Relaxed structures from a DFT study of these cases:
- MoOCl4 adsorbed on a full inhibitor layer of aniline (bound by aniline → C6H6N* + ½ H2; 2.6 per nm²) on bare Mo(110)
- the reaction MoOCl4 → MoCl4* + O* at a full inhibitor layer of aniline (bound by aniline → C6H6N* + ½ H2; 2.6 per nm²) on bare Mo(110)
- the reaction MoOCl4 → MoOCl3* + Cl* at a full inhibitor layer of aniline (bound by aniline → C6H6N* + ½ H2; 2.6 per nm²) on bare Mo(110)
- the reaction [C6H6N]* + MoOCl4 → Cl* + [C6H6N]MoOCl3* at a full inhibitor layer of aniline (bound by aniline → C6H6N* + ½ H2; 2.6 per nm²) on bare Mo(110)
- MoOCl4 adsorbed on a full inhibitor layer of aniline (bound by aniline → C6H6N* + ½ H2; 2.6 per nm²), less one molecule per cell, on bare Mo(110)
- the reaction MoOCl4 → MoOCl3* + Cl* at a full inhibitor layer of aniline (bound by aniline → C6H6N* + ½ H2; 2.6 per nm²), less one molecule per cell, on bare Mo(110)

They can include metastable forms and reference structures, such as a clean host or a free molecule. Learned potentials proposed many of the starting structures, and made any amorphous part.

A slab (C24Cl4H24Mo89N4O), relaxed in r2SCAN+rVV10 with the first 44 atoms held:
146
Lattice="12.9631 0 0 -6.1003 11.8623 0 0 0 27.5" pbc="T T F"
Mo 6.482 0 6
Mo 9.15 0.539 6
Mo 11.819 1.078 6
Mo 1.525 1.618 6
Mo 4.194 2.157 6
Mo 6.863 2.696 6
Mo 9.532 3.235 6
Mo -0.762 3.774 6
Mo 1.906 4.314 6
Mo 4.575 4.853 6
Mo 7.244 5.392 6
Mo -3.05 5.931 6
Mo -0.381 6.47 6
Mo 2.288 7.01 6
Mo 4.957 7.549 6
Mo 7.625 8.088 6
Mo -2.669 8.627 6
Mo 0 9.166 6
Mo 2.669 9.706 6
Mo 5.338 10.245 6
Mo -4.957 10.784 6
Mo -2.288 11.323 6
Mo 0 0 8.223
Mo 2.669 0.539 8.223
Mo 5.338 1.078 8.223
Mo 8.007 1.618 8.223
Mo 10.676 2.157 8.223
Mo 0.381 2.696 8.223
Mo 3.05 3.235 8.223
Mo 5.719 3.774 8.223
Mo 8.388 4.314 8.223
Mo -1.906 4.853 8.223
Mo 0.763 5.392 8.223
Mo 3.431 5.931 8.223
Mo 6.1 6.47 8.223
Mo 8.769 7.01 8.223
Mo -1.525 7.549 8.223
Mo 1.144 8.088 8.223
Mo 3.813 8.627 8.223
Mo 6.482 9.166 8.223
Mo -3.813 9.706 8.223
Mo -1.144 10.245 8.223
Mo 1.525 10.784 8.223
Mo 4.194 11.323 8.223
Mo 11.82 1.064 10.439
Mo 1.514 1.599 10.377
Mo 6.869 2.683 10.436
Mo 9.538 3.232 10.44
Mo 4.586 4.854 10.428
Mo 2.286 6.994 10.438
Mo 4.948 7.528 10.375
Mo -2.663 8.611 10.44
Mo 0.002 9.165 10.441
Mo -4.947 10.787 10.429
Mo 6.473 0.044 10.465
Mo 9.174 0.539 10.515
Mo 4.185 2.156 10.475
Mo -0.79 3.801 10.458
Mo 1.915 4.309 10.473
Mo 7.233 5.407 10.456
Mo -3.057 5.973 10.462
Mo -0.357 6.47 10.514
Mo 7.617 8.086 10.473
Mo 2.638 9.734 10.458
Mo 5.347 10.243 10.473
Mo -2.3 11.336 10.457
Mo 0.499 2.654 12.539
Mo 8.463 4.292 12.534
Mo 3.929 8.582 12.532
Mo 2.703 0.545 12.614
Mo 3.032 3.248 12.581
Mo 5.644 3.761 12.625
Mo -1.853 4.831 12.608
Mo 3.437 5.922 12.636
Mo 6.138 6.475 12.608
Mo 6.456 9.182 12.579
Mo -3.899 9.681 12.619
Mo -1.083 10.236 12.552
Mo 1.581 10.761 12.613
Mo -6.089 11.852 12.645
Mo 7.985 1.697 12.739
Mo 10.763 2.131 12.712
Mo -1.55 7.626 12.733
Mo 1.227 8.066 12.709
Mo 5.341 1.028 12.761
Mo 0.71 5.442 12.764
Mo 8.756 6.956 12.791
Mo 4.142 11.372 12.764
N 7.356 5.882 14.329
N -2.149 11.759 14.28
N -0.692 4.605 14.392
N 2.752 10.539 14.384
C 7.077 4.461 14.468
C -2.448 10.348 14.452
C -0.624 3.18 14.564
C 2.807 9.115 14.557
C 0.803 1.149 14.74
C 0.699 2.601 14.709
C 8.165 3.511 14.689
C 4.22 7.079 14.722
C 4.126 8.532 14.697
C -1.366 9.399 14.695
C 11.302 0.932 14.808
C 6.549 1.637 14.831
C 5.467 2.61 14.808
C 5.744 4.017 14.794
C 1.759 6.876 14.81
C -2.987 7.536 14.834
C -4.066 8.515 14.799
C -3.785 9.924 14.779
C 12.619 0.313 14.874
C 7.902 2.116 14.943
C 11.168 2.374 14.855
C 3.07 6.247 14.864
C -1.631 8.008 14.937
C 1.634 8.317 14.852
H 1.751 0.763 15.105
H 9.088 3.938 15.065
H 5.168 6.687 15.074
H -0.443 9.824 15.073
H 4.091 0.324 15.204
H 1.465 3.195 15.202
H 7.393 6.34 15.243
H 4.892 9.123 15.197
H 2.468 11.031 15.233
H 10.503 0.365 15.277
H 6.358 0.689 15.323
H 4.522 2.324 15.259
H 5.048 4.697 15.259
H -0.887 5.119 15.252
H 0.963 6.325 15.302
H -3.186 6.584 15.314
H 7.951 8.25 15.262
H -4.449 10.603 15.29
H 10.367 2.811 15.435
H 3.155 5.314 15.41
H 6.61 11.241 15.417
H 0.858 8.753 15.464
H 8.587 1.556 15.569
H -0.941 7.462 15.569
Cl 1.022 11.016 17.235
Cl 4.149 0.398 17.459
Cl -0.064 8.102 18.036
Cl -3.062 9.294 18.016
Mo -0.963 10.253 18.306
O -0.787 10.565 19.912

A slab (C24Cl4H24Mo89N4O, net moment 1 μB), relaxed in r2SCAN+rVV10 with the first 44 atoms held:
146
Lattice="12.9631 0 0 -6.1003 11.8623 0 0 0 27.5" pbc="T T F"
Mo 6.482 0 6
Mo 9.15 0.539 6
Mo 11.819 1.078 6
Mo 1.525 1.618 6
Mo 4.194 2.157 6
Mo 6.863 2.696 6
Mo 9.532 3.235 6
Mo -0.762 3.774 6
Mo 1.906 4.314 6
Mo 4.575 4.853 6
Mo 7.244 5.392 6
Mo -3.05 5.931 6
Mo -0.381 6.47 6
Mo 2.288 7.01 6
Mo 4.957 7.549 6
Mo 7.625 8.088 6
Mo -2.669 8.627 6
Mo 0 9.166 6
Mo 2.669 9.706 6
Mo 5.338 10.245 6
Mo -4.957 10.784 6
Mo -2.288 11.323 6
Mo 0 0 8.223
Mo 2.669 0.539 8.223
Mo 5.338 1.078 8.223
Mo 8.007 1.618 8.223
Mo 10.676 2.157 8.223
Mo 0.381 2.696 8.223
Mo 3.05 3.235 8.223
Mo 5.719 3.774 8.223
Mo 8.388 4.314 8.223
Mo -1.906 4.853 8.223
Mo 0.763 5.392 8.223
Mo 3.431 5.931 8.223
Mo 6.1 6.47 8.223
Mo 8.769 7.01 8.223
Mo -1.525 7.549 8.223
Mo 1.144 8.088 8.223
Mo 3.813 8.627 8.223
Mo 6.482 9.166 8.223
Mo -3.813 9.706 8.223
Mo -1.144 10.245 8.223
Mo 1.525 10.784 8.223
Mo 4.194 11.323 8.223
Mo 11.82 1.064 10.44
Mo 1.515 1.599 10.376
Mo 6.869 2.684 10.436
Mo 9.538 3.233 10.439
Mo 4.586 4.854 10.428
Mo 2.287 6.995 10.438
Mo 4.948 7.528 10.375
Mo -2.663 8.611 10.44
Mo 0.003 9.165 10.441
Mo -4.946 10.788 10.429
Mo 6.473 0.044 10.465
Mo 9.174 0.539 10.515
Mo 4.185 2.156 10.475
Mo -0.79 3.801 10.458
Mo 1.916 4.309 10.473
Mo 7.233 5.406 10.456
Mo -3.057 5.973 10.462
Mo -0.358 6.47 10.514
Mo 7.617 8.086 10.473
Mo 2.639 9.734 10.458
Mo 5.348 10.243 10.473
Mo -2.3 11.336 10.457
Mo 0.499 2.655 12.539
Mo 8.463 4.291 12.535
Mo 3.929 8.583 12.533
Mo 2.703 0.546 12.614
Mo 3.032 3.248 12.582
Mo 5.644 3.762 12.624
Mo -1.853 4.831 12.609
Mo 3.437 5.922 12.637
Mo 6.137 6.476 12.608
Mo 6.456 9.182 12.58
Mo -3.899 9.681 12.619
Mo -1.082 10.236 12.552
Mo 1.581 10.76 12.614
Mo -6.089 11.853 12.645
Mo 7.984 1.698 12.739
Mo 10.763 2.132 12.713
Mo -1.55 7.626 12.733
Mo 1.227 8.066 12.708
Mo 5.342 1.028 12.761
Mo 0.71 5.442 12.764
Mo 8.757 6.955 12.791
Mo 4.141 11.372 12.765
N 7.359 5.88 14.33
N -2.147 11.758 14.279
N -0.692 4.606 14.392
N 2.75 10.539 14.386
C 7.078 4.46 14.469
C -2.447 10.347 14.452
C -0.623 3.18 14.563
C 2.805 9.115 14.558
C 0.804 1.149 14.74
C 0.7 2.602 14.707
C 8.165 3.509 14.69
C 4.22 7.079 14.723
C 4.125 8.532 14.698
C -1.366 9.397 14.694
C 11.303 0.933 14.807
C 6.549 1.635 14.833
C 5.468 2.609 14.81
C 5.745 4.016 14.794
C 1.759 6.875 14.809
C -2.988 7.536 14.833
C -4.067 8.515 14.798
C -3.785 9.924 14.779
C 12.62 0.314 14.874
C 7.903 2.114 14.942
C 11.168 2.375 14.856
C 3.07 6.247 14.865
C -1.632 8.007 14.936
C 1.633 8.316 14.852
H 1.752 0.764 15.105
H 9.089 3.936 15.064
H 5.168 6.688 15.076
H -0.443 9.822 15.074
H 4.092 0.322 15.204
H 1.466 3.196 15.201
H 7.401 6.338 15.244
H 4.89 9.123 15.198
H 2.467 11.031 15.235
H 10.504 0.365 15.277
H 6.357 0.687 15.323
H 4.522 2.322 15.259
H 5.048 4.696 15.257
H -0.887 5.119 15.252
H 0.962 6.324 15.301
H -3.187 6.585 15.316
H 7.95 8.251 15.262
H -4.449 10.603 15.29
H 10.369 2.811 15.437
H 3.156 5.313 15.41
H 6.609 11.241 15.415
H 0.856 8.751 15.462
H 8.59 1.553 15.566
H -0.943 7.46 15.567
Cl 0.987 10.989 17.25
Cl 4.086 0.316 17.469
Cl -0.048 8.052 18.043
Cl -3.066 9.178 18.015
Mo -0.988 10.19 18.322
O -0.824 10.503 19.93

A slab (C24Cl4H24Mo89N4O), relaxed in r2SCAN+rVV10 with the first 44 atoms held:
146
Lattice="12.9631 0 0 -6.1003 11.8623 0 0 0 27.5" pbc="T T F"
Mo 6.482 0 6
Mo 9.15 0.539 6
Mo 11.819 1.078 6
Mo 1.525 1.618 6
Mo 4.194 2.157 6
Mo 6.863 2.696 6
Mo 9.532 3.235 6
Mo -0.762 3.774 6
Mo 1.906 4.314 6
Mo 4.575 4.853 6
Mo 7.244 5.392 6
Mo -3.05 5.931 6
Mo -0.381 6.47 6
Mo 2.288 7.01 6
Mo 4.957 7.549 6
Mo 7.625 8.088 6
Mo -2.669 8.627 6
Mo 0 9.166 6
Mo 2.669 9.706 6
Mo 5.338 10.245 6
Mo -4.957 10.784 6
Mo -2.288 11.323 6
Mo 0 0 8.223
Mo 2.669 0.539 8.223
Mo 5.338 1.078 8.223
Mo 8.007 1.618 8.223
Mo 10.676 2.157 8.223
Mo 0.381 2.696 8.223
Mo 3.05 3.235 8.223
Mo 5.719 3.774 8.223
Mo 8.388 4.314 8.223
Mo -1.906 4.853 8.223
Mo 0.763 5.392 8.223
Mo 3.431 5.931 8.223
Mo 6.1 6.47 8.223
Mo 8.769 7.01 8.223
Mo -1.525 7.549 8.223
Mo 1.144 8.088 8.223
Mo 3.813 8.627 8.223
Mo 6.482 9.166 8.223
Mo -3.813 9.706 8.223
Mo -1.144 10.245 8.223
Mo 1.525 10.784 8.223
Mo 4.194 11.323 8.223
Mo 11.842 1.076 10.448
Mo 1.535 1.63 10.426
Mo 6.885 2.677 10.398
Mo 9.558 3.235 10.419
Mo 1.894 4.336 10.442
Mo 4.567 4.858 10.432
Mo 7.211 5.412 10.441
Mo 9.88 5.963 10.44
Mo 4.911 7.546 10.424
Mo -0.017 9.159 10.423
Mo -4.924 10.809 10.441
Mo 9.183 0.52 10.494
Mo 4.216 2.108 10.457
Mo -0.76 3.811 10.483
Mo -0.402 6.484 10.492
Mo 2.255 6.985 10.476
Mo 7.597 8.092 10.478
Mo -2.678 8.614 10.46
Mo 2.676 9.714 10.457
Mo 5.356 10.248 10.459
Mo -2.29 11.318 10.483
Mo 0.391 11.858 10.463
Mo 8.463 4.283 12.539
Mo 6.415 9.155 12.548
Mo 0.037 0.002 12.599
Mo 8.032 1.66 12.598
Mo 0.509 2.714 12.648
Mo 3.124 3.268 12.556
Mo 5.749 3.746 12.601
Mo -1.915 4.862 12.601
Mo 6.085 6.455 12.626
Mo 1.18 8.135 12.555
Mo 3.86 8.575 12.558
Mo -3.931 9.696 12.623
Mo -1.15 10.271 12.619
Mo 1.567 10.674 12.628
Mo 5.445 1.043 12.66
Mo 10.747 2.132 12.695
Mo 3.436 5.865 12.714
Mo -1.648 7.59 12.709
Mo 4.184 11.366 12.744
Mo 2.681 0.643 12.821
Mo 8.68 6.961 12.797
Mo 0.678 5.423 12.859
O 3.06 2.181 14.241
N 7.254 5.948 14.347
N -2.042 11.556 14.28
C -0.788 3.126 14.449
N -0.863 4.553 14.361
N 2.754 10.938 14.393
C 7.137 4.512 14.479
C -2.443 10.196 14.521
C 0.652 1.039 14.609
C 5.728 2.488 14.724
C 8.301 3.698 14.737
Cl 0.999 7.238 14.711
C 12.432 0.231 14.809
C 6.882 1.638 14.762
C 5.861 3.903 14.762
C -4.244 8.53 14.786
C -1.441 9.166 14.762
C -3.834 9.909 14.786
H 2.466 11.837 14.763
C 11.159 0.919 14.874
C 8.158 2.261 14.868
C 11.049 2.346 14.864
C 0.539 2.527 14.881
Mo 2.306 3.841 14.896
C -3.242 7.48 14.869
H 4.831 9.35 14.947
C -1.865 7.832 14.995
H 4.345 0.19 15.125
H 1.551 0.646 15.083
H -0.45 9.445 15.103
H 6.767 0.661 15.22
H 4.808 2.124 15.156
H 9.162 4.192 15.174
Cl 3.632 5.994 15.159
H 7.153 6.427 15.243
H 7.731 8.34 15.199
H 5.121 4.486 15.282
H -0.753 5.024 15.264
H 9.448 6.536 15.324
H -4.444 10.643 15.29
H 10.384 0.39 15.409
H 6.411 11.163 15.363
H 8.889 1.731 15.458
H 10.297 2.838 15.452
H -1.217 7.165 15.542
C 2.897 10.078 15.52
C 4.042 9.307 15.703
H 0.619 2.697 15.968
H 1.024 10.675 16.393
C 1.915 10.066 16.516
Cl 0.921 4.95 16.702
C 4.194 8.526 16.844
Cl 3.36 2.973 16.929
H 5.09 7.927 16.966
C 2.067 9.281 17.647
C 3.209 8.503 17.818
H 1.288 9.271 18.4
H 3.322 7.882 18.697

A slab (C24Cl4H24Mo89N4O, net moment 1.5 μB), relaxed in r2SCAN+rVV10 with the first 44 atoms held:
146
Lattice="12.9631 0 0 -6.1003 11.8623 0 0 0 27.5" pbc="T T F"
Mo 6.482 0 6
Mo 9.15 0.539 6
Mo 11.819 1.078 6
Mo 1.525 1.618 6
Mo 4.194 2.157 6
Mo 6.863 2.696 6
Mo 9.532 3.235 6
Mo -0.762 3.774 6
Mo 1.906 4.314 6
Mo 4.575 4.853 6
Mo 7.244 5.392 6
Mo -3.05 5.931 6
Mo -0.381 6.47 6
Mo 2.288 7.01 6
Mo 4.957 7.549 6
Mo 7.625 8.088 6
Mo -2.669 8.627 6
Mo 0 9.166 6
Mo 2.669 9.706 6
Mo 5.338 10.245 6
Mo -4.957 10.784 6
Mo -2.288 11.323 6
Mo 0 0 8.223
Mo 2.669 0.539 8.223
Mo 5.338 1.078 8.223
Mo 8.007 1.618 8.223
Mo 10.676 2.157 8.223
Mo 0.381 2.696 8.223
Mo 3.05 3.235 8.223
Mo 5.719 3.774 8.223
Mo 8.388 4.314 8.223
Mo -1.906 4.853 8.223
Mo 0.763 5.392 8.223
Mo 3.431 5.931 8.223
Mo 6.1 6.47 8.223
Mo 8.769 7.01 8.223
Mo -1.525 7.549 8.223
Mo 1.144 8.088 8.223
Mo 3.813 8.627 8.223
Mo 6.482 9.166 8.223
Mo -3.813 9.706 8.223
Mo -1.144 10.245 8.223
Mo 1.525 10.784 8.223
Mo 4.194 11.323 8.223
Mo 11.841 1.074 10.449
Mo 1.538 1.634 10.434
Mo 6.883 2.674 10.395
Mo 9.555 3.232 10.421
Mo 1.898 4.34 10.445
Mo 4.57 4.861 10.427
Mo 7.212 5.412 10.44
Mo 9.879 5.959 10.443
Mo 4.912 7.547 10.424
Mo -0.019 9.159 10.423
Mo -4.924 10.808 10.442
Mo 9.183 0.517 10.492
Mo 4.21 2.109 10.461
Mo -0.767 3.809 10.478
Mo -0.403 6.481 10.495
Mo 2.257 6.989 10.471
Mo 7.599 8.093 10.477
Mo -2.679 8.613 10.459
Mo 2.676 9.714 10.454
Mo 5.36 10.25 10.461
Mo -2.293 11.318 10.484
Mo 0.386 11.857 10.461
Mo 8.465 4.273 12.546
Mo 6.414 9.157 12.548
Mo 0.049 0.002 12.606
Mo 8.024 1.648 12.593
Mo 0.49 2.737 12.631
Mo 3.14 3.274 12.559
Mo 5.753 3.743 12.597
Mo -1.915 4.857 12.613
Mo 6.087 6.452 12.623
Mo 1.18 8.136 12.551
Mo 3.857 8.579 12.555
Mo -3.928 9.693 12.627
Mo -1.155 10.269 12.62
Mo 1.56 10.674 12.624
Mo 5.445 1.036 12.661
Mo 10.743 2.124 12.696
Mo 3.443 5.869 12.701
Mo -1.649 7.585 12.712
Mo 4.175 11.356 12.747
Mo 2.659 0.633 12.829
Mo 0.671 5.432 12.833
Mo 8.678 6.962 12.798
O 3.048 2.186 14.194
N -2.045 11.559 14.283
N -0.858 4.522 14.376
N 7.249 5.955 14.351
N 2.736 10.934 14.393
C -0.795 3.09 14.485
C 7.137 4.519 14.488
C -2.442 10.195 14.522
C 0.628 1.006 14.677
C 5.724 2.492 14.714
C 8.304 3.711 14.743
Cl 0.999 7.219 14.704
C 12.404 0.203 14.825
C 6.881 1.646 14.757
C 0.52 2.482 14.811
C 5.862 3.907 14.756
C -4.241 8.526 14.788
C -1.438 9.165 14.764
C -3.831 9.905 14.789
H 2.45 11.834 14.762
C 11.132 0.894 14.877
C 8.157 2.27 14.859
C 11.031 2.321 14.873
C -3.238 7.477 14.869
Mo 2.237 3.863 14.981
C -1.862 7.83 14.998
H 4.8 9.331 14.962
H 4.346 0.19 15.128
H 4.796 2.132 15.13
Cl 3.65 5.984 15.134
H -0.448 9.444 15.107
H 1.525 0.625 15.159
H 6.771 0.67 15.218
H 9.155 4.202 15.202
H 7.136 6.438 15.243
H 7.736 8.335 15.202
H 5.107 4.485 15.257
H -0.73 5.003 15.272
H 9.451 6.532 15.32
H -4.442 10.636 15.295
H 6.371 11.117 15.348
H 10.353 0.368 15.408
H 8.882 1.732 15.449
H 10.276 2.822 15.448
H -1.214 7.163 15.543
C 2.866 10.072 15.519
C 4.003 9.292 15.711
H 0.818 2.781 15.857
H 0.989 10.679 16.377
C 1.873 10.063 16.506
Cl 0.918 4.985 16.788
Cl 3.355 2.956 16.95
C 4.138 8.506 16.85
H 5.028 7.901 16.98
C 2.007 9.271 17.635
C 3.142 8.485 17.813
H 1.22 9.262 18.379
H 3.241 7.859 18.69

A slab (C24Cl4H24Mo89N4O), relaxed in r2SCAN+rVV10 with the first 44 atoms held:
146
Lattice="12.9631 0 0 -6.1003 11.8623 0 0 0 27.5" pbc="T T F"
Mo 6.482 0 6
Mo 9.15 0.539 6
Mo 11.819 1.078 6
Mo 1.525 1.618 6
Mo 4.194 2.157 6
Mo 6.863 2.696 6
Mo 9.532 3.235 6
Mo -0.762 3.774 6
Mo 1.906 4.314 6
Mo 4.575 4.853 6
Mo 7.244 5.392 6
Mo -3.05 5.931 6
Mo -0.381 6.47 6
Mo 2.288 7.01 6
Mo 4.957 7.549 6
Mo 7.625 8.088 6
Mo -2.669 8.627 6
Mo 0 9.166 6
Mo 2.669 9.706 6
Mo 5.338 10.245 6
Mo -4.957 10.784 6
Mo -2.288 11.323 6
Mo 0 0 8.223
Mo 2.669 0.539 8.223
Mo 5.338 1.078 8.223
Mo 8.007 1.618 8.223
Mo 10.676 2.157 8.223
Mo 0.381 2.696 8.223
Mo 3.05 3.235 8.223
Mo 5.719 3.774 8.223
Mo 8.388 4.314 8.223
Mo -1.906 4.853 8.223
Mo 0.763 5.392 8.223
Mo 3.431 5.931 8.223
Mo 6.1 6.47 8.223
Mo 8.769 7.01 8.223
Mo -1.525 7.549 8.223
Mo 1.144 8.088 8.223
Mo 3.813 8.627 8.223
Mo 6.482 9.166 8.223
Mo -3.813 9.706 8.223
Mo -1.144 10.245 8.223
Mo 1.525 10.784 8.223
Mo 4.194 11.323 8.223
Mo 11.827 1.077 10.438
Mo 1.522 1.61 10.382
Mo 4.207 2.127 10.429
Mo 6.864 2.68 10.434
Mo 9.534 3.235 10.447
Mo 4.572 4.848 10.449
Mo -3.065 5.977 10.45
Mo 4.936 7.527 10.386
Mo -2.661 8.608 10.436
Mo 0.008 9.156 10.439
Mo -4.942 10.785 10.414
Mo 6.483 0.033 10.464
Mo 9.166 0.546 10.506
Mo -0.778 3.796 10.49
Mo 1.912 4.303 10.483
Mo 7.227 5.41 10.451
Mo -0.36 6.474 10.499
Mo 2.283 6.985 10.488
Mo 7.613 8.086 10.469
Mo 2.643 9.731 10.462
Mo 5.342 10.238 10.455
Mo -2.295 11.332 10.452
Mo 8.431 4.318 12.546
Mo 3.921 8.645 12.524
Mo -1.066 10.223 12.526
Mo 2.717 0.54 12.609
Mo 3.047 3.177 12.578
Mo 5.648 3.758 12.602
Mo -1.898 4.855 12.597
Mo 6.12 6.495 12.598
Mo 6.459 9.183 12.563
Mo -3.905 9.672 12.615
Mo 1.568 10.778 12.596
Mo 6.849 11.859 12.571
Mo 7.943 1.706 12.732
Mo 10.693 2.14 12.697
Mo 0.462 2.536 12.654
Mo -1.527 7.602 12.741
Mo 5.291 1.041 12.783
Mo 0.677 5.428 12.8
Mo 3.451 5.974 12.758
Mo 8.768 6.969 12.785
Mo 1.223 8.054 12.753
Mo 4.161 11.437 12.795
O 2.305 4.549 13.761
N -0.736 4.565 14.335
N 7.332 5.893 14.32
N -2.208 11.81 14.321
N 2.731 10.707 14.379
C -0.748 3.145 14.501
C 7.03 4.479 14.459
C -2.476 10.391 14.467
C 0.544 0.998 14.605
C 2.849 9.304 14.581
H 1.457 3.007 14.676
C 8.109 3.535 14.703
C 4.196 8.792 14.716
C -1.378 9.456 14.682
C 12.29 0.231 14.792
C 6.496 1.66 14.847
C 5.414 2.633 14.816
C 5.69 4.04 14.773
C -4.049 8.503 14.797
C -3.805 9.925 14.781
C 11.042 0.981 14.856
C 7.85 2.14 14.945
C 11.013 2.422 14.855
C 1.893 7.062 14.913
C 4.344 7.374 14.889
C -2.947 7.55 14.85
C -1.603 8.057 14.948
C 1.702 8.483 14.899
H 1.447 0.529 14.977
C 0.526 2.468 14.982
C 3.239 6.53 15.007
H -0.459 9.906 15.041
H 9.027 3.968 15.079
H 4.961 9.459 15.105
H 3.774 0.436 15.219
H 4.989 4.725 15.226
H -0.852 5.059 15.23
H 7.42 6.338 15.237
H 5.315 7.003 15.201
H 7.969 8.217 15.248
H 2.476 11.23 15.217
H 6.29 0.705 15.319
H 4.462 2.359 15.261
H -3.123 6.591 15.327
H -4.503 10.582 15.28
H 10.243 0.511 15.414
H 1.124 6.45 15.38
H 6.248 11.193 15.399
H 10.278 2.916 15.472
H 3.352 5.57 15.486
H 0.885 8.923 15.453
H 8.547 1.592 15.566
H -0.895 7.516 15.568
Mo 0.911 2.84 17.02
Cl 2.606 1.117 17.061
Cl -0.605 4.661 17.346
Cl 2.618 4.276 17.529
Cl -0.506 1.475 18.133

A slab (C24Cl4H24Mo89N4O), relaxed in r2SCAN+rVV10 with the first 44 atoms held:
146
Lattice="12.9631 0 0 -6.1003 11.8623 0 0 0 27.5" pbc="T T F"
Mo 6.482 0 6
Mo 9.15 0.539 6
Mo 11.819 1.078 6
Mo 1.525 1.618 6
Mo 4.194 2.157 6
Mo 6.863 2.696 6
Mo 9.532 3.235 6
Mo -0.762 3.774 6
Mo 1.906 4.314 6
Mo 4.575 4.853 6
Mo 7.244 5.392 6
Mo -3.05 5.931 6
Mo -0.381 6.47 6
Mo 2.288 7.01 6
Mo 4.957 7.549 6
Mo 7.625 8.088 6
Mo -2.669 8.627 6
Mo 0 9.166 6
Mo 2.669 9.706 6
Mo 5.338 10.245 6
Mo -4.957 10.784 6
Mo -2.288 11.323 6
Mo 0 0 8.223
Mo 2.669 0.539 8.223
Mo 5.338 1.078 8.223
Mo 8.007 1.618 8.223
Mo 10.676 2.157 8.223
Mo 0.381 2.696 8.223
Mo 3.05 3.235 8.223
Mo 5.719 3.774 8.223
Mo 8.388 4.314 8.223
Mo -1.906 4.853 8.223
Mo 0.763 5.392 8.223
Mo 3.431 5.931 8.223
Mo 6.1 6.47 8.223
Mo 8.769 7.01 8.223
Mo -1.525 7.549 8.223
Mo 1.144 8.088 8.223
Mo 3.813 8.627 8.223
Mo 6.482 9.166 8.223
Mo -3.813 9.706 8.223
Mo -1.144 10.245 8.223
Mo 1.525 10.784 8.223
Mo 4.194 11.323 8.223
Mo 11.827 1.077 10.437
Mo 1.522 1.61 10.381
Mo 4.206 2.126 10.429
Mo 6.864 2.679 10.433
Mo 9.532 3.236 10.448
Mo 4.573 4.847 10.45
Mo 4.937 7.527 10.385
Mo -2.66 8.608 10.436
Mo 0.007 9.156 10.439
Mo -4.941 10.785 10.415
Mo 6.484 0.034 10.465
Mo 9.167 0.547 10.505
Mo -0.777 3.797 10.49
Mo 1.912 4.303 10.483
Mo 7.228 5.41 10.45
Mo -3.065 5.978 10.451
Mo -0.358 6.475 10.499
Mo 2.284 6.985 10.488
Mo 7.613 8.087 10.469
Mo 2.643 9.73 10.462
Mo 5.341 10.238 10.453
Mo -2.295 11.332 10.453
Mo 8.43 4.318 12.545
Mo 3.924 8.646 12.525
Mo -1.067 10.222 12.528
Mo 2.716 0.542 12.61
Mo 3.047 3.177 12.577
Mo 5.649 3.754 12.602
Mo -1.896 4.853 12.597
Mo 6.121 6.495 12.597
Mo 6.461 9.183 12.563
Mo -3.901 9.672 12.614
Mo 1.568 10.778 12.594
Mo 6.847 11.857 12.566
Mo 7.943 1.707 12.734
Mo 10.691 2.14 12.698
Mo 0.461 2.536 12.655
Mo -1.525 7.602 12.742
Mo 5.29 1.04 12.784
Mo 0.678 5.429 12.8
Mo 3.453 5.975 12.756
Mo 8.768 6.968 12.785
Mo 1.224 8.057 12.754
Mo 4.161 11.44 12.797
O 2.306 4.553 13.759
N -0.73 4.566 14.334
N 7.332 5.893 14.32
N -2.209 11.813 14.323
N 2.729 10.712 14.38
C -0.738 3.148 14.508
C 7.031 4.479 14.46
C -2.476 10.394 14.469
C 0.549 0.998 14.589
C 2.847 9.308 14.579
H 1.466 3.007 14.674
C 8.108 3.533 14.701
C 4.195 8.797 14.716
C -1.378 9.46 14.686
C 12.295 0.231 14.787
C 6.494 1.66 14.849
C 5.414 2.633 14.819
C 5.69 4.04 14.774
C -2.947 7.553 14.849
C -4.048 8.505 14.799
C -3.805 9.926 14.781
C 11.048 0.983 14.857
C 7.85 2.138 14.942
C 11.021 2.425 14.856
C 1.894 7.065 14.915
C 4.345 7.379 14.886
C -1.602 8.059 14.946
C 1.702 8.486 14.901
H 1.452 0.528 14.96
C 0.536 2.466 14.982
C 3.24 6.534 15.005
H -0.461 9.909 15.048
H 9.027 3.965 15.077
H 4.957 9.465 15.108
H 3.77 0.437 15.221
H 4.989 4.725 15.225
H -0.832 5.066 15.229
H 7.415 6.339 15.237
H 5.315 7.009 15.198
H 7.968 8.218 15.248
H 2.475 11.234 15.217
H 6.289 0.705 15.321
H 4.461 2.361 15.264
H -3.124 6.592 15.324
H -4.505 10.583 15.277
H 10.251 0.513 15.418
H 1.126 6.452 15.382
H 6.256 11.196 15.398
H 10.284 2.917 15.472
H 3.354 5.575 15.484
H 0.884 8.926 15.454
H 8.548 1.589 15.561
H -0.894 7.515 15.562
Mo 0.939 2.85 17.009
Cl 2.538 1.038 17.081
Cl -0.471 4.756 17.328
Cl 2.73 4.194 17.486
Cl -0.55 1.572 18.132
